Relaxed structures from a DFT study of trisilylamine adsorbed on Si(100)-(2×1), with one OH and one H on each dimer, and every OH on the same side of the row

They can include metastable forms and reference structures, such as a clean host or a free molecule. Learned potentials proposed many of the starting structures, and made any amorphous part.

A slab (H33NO4Si59), relaxed in r2SCAN+rVV10 with the first 32 atoms held:
97
Lattice="10.8715 0 0 0 10.8715 0 0 0 32" pbc="T T F"
H 0.806 0.806 5.006
H 6.239 0.804 5
H 1.912 1.912 5.006
H 7.35 1.914 5
H 3.524 3.524 5.006
H 8.957 3.522 5
H 4.63 4.63 5.006
H 10.068 4.632 5
H 0.804 6.239 5
H 6.242 6.242 5.006
H 7.348 7.348 5.006
H 1.914 7.35 5
H 3.522 8.957 5
H 8.959 8.959 5.006
H 4.632 10.068 5
H 10.066 10.066 5.006
Si 0 0 5.928
Si 5.436 0 5.928
Si 2.718 2.718 5.928
Si 8.154 2.718 5.928
Si 0 5.436 5.928
Si 5.436 5.436 5.928
Si 2.718 8.154 5.928
Si 8.154 8.154 5.928
Si 4.077 1.359 7.287
Si 9.513 1.359 7.287
Si 1.359 4.077 7.287
Si 6.795 4.077 7.287
Si 4.077 6.795 7.287
Si 9.513 6.795 7.287
Si 1.359 9.513 7.287
Si 6.795 9.513 7.287
Si 8.13 0.021 8.644
Si 5.453 2.693 8.643
Si 10.851 2.743 8.645
Si 8.181 5.418 8.643
Si 2.693 5.458 8.645
Si 0.018 8.128 8.643
Si 5.414 8.178 8.643
Si 2.742 10.855 8.644
Si 1.365 1.367 9.925
Si 4.066 4.068 9.923
Si 6.803 6.801 9.919
Si 9.505 9.503 9.922
Si 6.79 1.356 10.078
Si 9.521 4.086 10.08
Si 1.353 6.791 10.082
Si 4.079 9.518 10.078
Si 5.46 5.411 11.213
Si 0.021 10.847 11.218
Si 2.712 2.721 11.272
Si 8.152 8.152 11.264
Si 8.16 2.717 11.457
Si 0.007 5.434 11.5
Si 2.718 8.154 11.464
Si 5.436 10.868 11.487
Si 9.592 1.273 12.665
Si 4.008 1.423 12.74
Si 6.739 4.137 12.717
Si 4.16 6.707 12.662
Si 9.447 6.865 12.747
Si 1.299 9.578 12.729
Si 1.422 4.008 12.784
Si 6.855 9.444 12.76
Si 4.953 3.213 13.938
Si 3.263 4.941 13.934
Si 7.648 5.931 13.94
Si 5.911 7.618 13.934
Si 10.361 8.678 13.938
Si 8.66 10.4 13.942
Si 2.212 0.501 13.951
Si 0.465 2.182 13.952
H 5.33 2.864 15.341
H 7.986 5.554 15.346
H 0.142 5.699 15.255
H 2.571 0.121 15.351
H 10.723 8.351 15.352
O 10.697 2.46 15.456
O 2.895 5.446 15.486
O 5.286 7.907 15.457
O 8.217 10.866 15.475
H 3.452 6.162 15.817
H 8.772 0.679 15.865
H 0.257 3.113 16.038
H 5.824 8.434 16.056
Si 0.268 5.888 16.722
H 2.783 2.958 16.835
H 1.276 6.917 17.056
H 9.819 6.34 17.238
N 0.615 4.37 17.526
H 8.909 3.86 17.725
Si 2.234 3.826 17.906
H 3.143 4.96 18.181
Si 10.179 3.679 18.466
H 10.438 2.232 18.654
H 2.118 3.009 19.143
H 10.063 4.327 19.797

A slab (H33NO4Si59), relaxed in r2SCAN+rVV10 with the first 32 atoms held:
97
Lattice="10.8715 0 0 0 10.8715 0 0 0 32" pbc="T T F"
H 0.806 0.806 5.006
H 6.239 0.804 5
H 1.912 1.912 5.006
H 7.35 1.914 5
H 3.524 3.524 5.006
H 8.957 3.522 5
H 4.63 4.63 5.006
H 10.068 4.632 5
H 0.804 6.239 5
H 6.242 6.242 5.006
H 7.348 7.348 5.006
H 1.914 7.35 5
H 3.522 8.957 5
H 8.959 8.959 5.006
H 4.632 10.068 5
H 10.066 10.066 5.006
Si 0 0 5.928
Si 5.436 0 5.928
Si 2.718 2.718 5.928
Si 8.154 2.718 5.928
Si 0 5.436 5.928
Si 5.436 5.436 5.928
Si 2.718 8.154 5.928
Si 8.154 8.154 5.928
Si 4.077 1.359 7.287
Si 9.513 1.359 7.287
Si 1.359 4.077 7.287
Si 6.795 4.077 7.287
Si 4.077 6.795 7.287
Si 9.513 6.795 7.287
Si 1.359 9.513 7.287
Si 6.795 9.513 7.287
Si 8.13 0.021 8.642
Si 5.453 2.692 8.645
Si 10.851 2.743 8.643
Si 8.179 5.42 8.645
Si 2.693 5.457 8.642
Si 0.018 8.127 8.644
Si 5.415 8.178 8.643
Si 2.744 10.854 8.644
Si 1.367 1.37 9.921
Si 4.064 4.069 9.922
Si 6.801 6.804 9.925
Si 9.502 9.504 9.922
Si 6.79 1.351 10.078
Si 9.52 4.085 10.079
Si 1.355 6.789 10.08
Si 4.084 9.517 10.08
Si 5.452 5.413 11.215
Si 0.023 10.85 11.211
Si 2.711 2.722 11.272
Si 8.148 8.16 11.271
Si 8.16 2.714 11.453
Si 0.009 5.431 11.497
Si 2.723 8.149 11.461
Si 5.443 10.864 11.495
Si 9.593 1.271 12.662
Si 4.012 1.425 12.736
Si 6.732 4.13 12.706
Si 4.154 6.704 12.676
Si 9.45 6.864 12.738
Si 1.302 9.576 12.714
Si 1.421 4.008 12.787
Si 6.857 9.444 12.786
Si 2.218 0.493 13.939
Si 0.472 2.17 13.944
Si 4.949 3.216 13.94
Si 7.649 5.921 13.918
Si 5.913 7.603 13.947
Si 10.37 8.675 13.922
Si 3.252 4.942 13.953
Si 8.675 10.403 13.956
H 2.57 0.117 15.342
H 5.329 2.861 15.341
H 7.993 5.52 15.312
H 0.069 5.607 15.303
H 10.768 8.337 15.322
O 8.288 0.035 15.492
O 10.706 2.42 15.465
O 2.858 5.42 15.503
O 5.303 7.857 15.481
H 8.84 0.755 15.822
H 3.437 6.102 15.867
H 0.34 2.957 16.086
H 5.926 8.216 16.123
H 8.085 8.122 16.366
Si 0.207 5.827 16.766
H 1.141 6.934 17.06
H 8.806 3.673 17.204
H 0.689 4.555 17.378
N 9.542 6.191 17.5
Si 8.887 7.791 17.581
H 9.972 8.789 17.711
H 7.106 5.264 17.877
Si 8.531 4.877 18.027
H 7.971 7.875 18.748
H 8.783 4.547 19.453

A slab (H33NO4Si59), relaxed in r2SCAN+rVV10 with the first 32 atoms held:
97
Lattice="10.8715 0 0 0 10.8715 0 0 0 32" pbc="T T F"
H 0.806 0.806 5.006
H 6.239 0.804 5
H 1.912 1.912 5.006
H 7.35 1.914 5
H 3.524 3.524 5.006
H 8.957 3.522 5
H 4.63 4.63 5.006
H 10.068 4.632 5
H 0.804 6.239 5
H 6.242 6.242 5.006
H 7.348 7.348 5.006
H 1.914 7.35 5
H 3.522 8.957 5
H 8.959 8.959 5.006
H 4.632 10.068 5
H 10.066 10.066 5.006
Si 0 0 5.928
Si 5.436 0 5.928
Si 2.718 2.718 5.928
Si 8.154 2.718 5.928
Si 0 5.436 5.928
Si 5.436 5.436 5.928
Si 2.718 8.154 5.928
Si 8.154 8.154 5.928
Si 4.077 1.359 7.287
Si 9.513 1.359 7.287
Si 1.359 4.077 7.287
Si 6.795 4.077 7.287
Si 4.077 6.795 7.287
Si 9.513 6.795 7.287
Si 1.359 9.513 7.287
Si 6.795 9.513 7.287
Si 8.13 0.022 8.645
Si 5.454 2.692 8.643
Si 10.85 2.742 8.644
Si 8.178 5.42 8.643
Si 2.694 5.457 8.644
Si 0.017 8.129 8.643
Si 5.415 8.178 8.645
Si 2.745 10.854 8.643
Si 1.367 1.366 9.919
Si 4.069 4.067 9.921
Si 6.8 6.803 9.925
Si 9.502 9.504 9.923
Si 6.789 1.355 10.082
Si 9.515 4.082 10.078
Si 1.354 6.792 10.078
Si 4.085 9.522 10.08
Si 5.456 5.411 11.217
Si 0.024 10.847 11.213
Si 2.716 2.717 11.265
Si 8.148 8.157 11.271
Si 8.153 2.718 11.464
Si 0.001 5.433 11.488
Si 2.724 8.153 11.457
Si 5.443 10.87 11.5
Si 9.595 1.271 12.664
Si 4.011 1.43 12.747
Si 6.734 4.142 12.729
Si 4.156 6.709 12.664
Si 9.444 6.859 12.739
Si 1.302 9.573 12.717
Si 1.419 4.008 12.761
Si 6.857 9.443 12.782
Si 2.212 0.495 13.94
Si 0.475 2.182 13.935
Si 4.925 3.243 13.938
Si 3.225 4.965 13.942
Si 10.388 8.649 13.938
Si 8.697 10.377 13.934
Si 7.647 5.937 13.951
Si 5.9 7.617 13.95
H 5.59 0.266 15.248
H 2.553 0.118 15.346
H 10.765 8.301 15.341
H 5.287 2.918 15.352
H 8.006 5.557 15.351
O 8.323 0.009 15.486
O 10.723 2.472 15.458
O 2.782 5.431 15.475
O 5.263 7.898 15.454
H 8.88 0.726 15.817
H 3.336 6.119 15.863
H 5.693 8.554 16.034
H 0.39 3 16.055
Si 5.716 0.454 16.714
H 8.225 8.389 16.821
H 6.722 1.484 17.052
H 4.396 0.903 17.231
N 6.061 9.806 17.517
H 3.482 9.304 17.724
Si 7.679 9.256 17.895
H 8.593 10.385 18.172
Si 4.753 9.122 18.462
H 5.008 7.675 18.656
H 7.56 8.434 19.128
H 4.642 9.776 19.791

A slab (H33NO4Si59), relaxed in r2SCAN+rVV10 with the first 32 atoms held:
97
Lattice="10.8715 0 0 0 10.8715 0 0 0 32" pbc="T T F"
H 0.806 0.806 5.006
H 6.239 0.804 5
H 1.912 1.912 5.006
H 7.35 1.914 5
H 3.524 3.524 5.006
H 8.957 3.522 5
H 4.63 4.63 5.006
H 10.068 4.632 5
H 0.804 6.239 5
H 6.242 6.242 5.006
H 7.348 7.348 5.006
H 1.914 7.35 5
H 3.522 8.957 5
H 8.959 8.959 5.006
H 4.632 10.068 5
H 10.066 10.066 5.006
Si 0 0 5.928
Si 5.436 0 5.928
Si 2.718 2.718 5.928
Si 8.154 2.718 5.928
Si 0 5.436 5.928
Si 5.436 5.436 5.928
Si 2.718 8.154 5.928
Si 8.154 8.154 5.928
Si 4.077 1.359 7.287
Si 9.513 1.359 7.287
Si 1.359 4.077 7.287
Si 6.795 4.077 7.287
Si 4.077 6.795 7.287
Si 9.513 6.795 7.287
Si 1.359 9.513 7.287
Si 6.795 9.513 7.287
Si 8.132 0.025 8.645
Si 5.463 2.7 8.644
Si 10.847 2.739 8.642
Si 8.172 5.409 8.644
Si 2.697 5.46 8.644
Si 0.024 8.139 8.645
Si 5.412 8.175 8.642
Si 2.734 10.847 8.644
Si 1.345 1.351 9.922
Si 4.085 4.084 9.922
Si 6.786 6.787 9.919
Si 9.518 9.525 9.926
Si 6.802 1.366 10.082
Si 9.508 4.069 10.08
Si 1.364 6.802 10.078
Si 4.074 9.508 10.076
Si 2.737 2.695 11.213
Si 8.171 8.133 11.215
Si 10.863 0.009 11.276
Si 5.437 5.435 11.264
Si 8.163 2.711 11.502
Si 0.004 5.433 11.457
Si 2.725 8.151 11.49
Si 5.439 10.868 11.459
Si 4.011 1.415 12.713
Si 1.439 3.99 12.666
Si 6.735 4.147 12.742
Si 9.451 6.853 12.712
Si 6.867 9.421 12.672
Si 1.298 9.585 12.737
Si 9.574 1.29 12.798
Si 4.143 6.724 12.765
Si 2.224 0.508 13.949
Si 4.929 3.21 13.921
Si 3.196 4.897 13.935
Si 7.66 5.95 13.94
Si 10.379 8.639 13.93
Si 8.631 10.307 13.942
Si 0.53 2.243 13.956
Si 5.951 7.668 13.954
H 2.603 0.146 15.348
H 8.208 2.674 15.293
H 5.266 2.809 15.317
H 8.061 5.61 15.336
H 10.724 8.271 15.338
O 0.138 2.765 15.491
O 2.589 5.18 15.465
O 5.51 8.136 15.487
O 8.018 10.523 15.483
H 0.716 3.457 15.836
H 6.039 8.852 15.858
H 3.166 5.647 16.078
H 8.651 10.774 16.166
H 5.264 0.414 16.73
Si 8.326 2.662 16.773
H 6.097 4.965 16.84
H 9.158 1.51 17.206
H 8.929 3.933 17.241
N 6.767 2.497 17.533
Si 6.051 0.955 17.87
H 4.399 3.6 17.875
Si 5.847 3.929 17.876
H 7.115 10.85 18.215
H 5.137 1.106 19.03
H 6.203 4.5 19.2
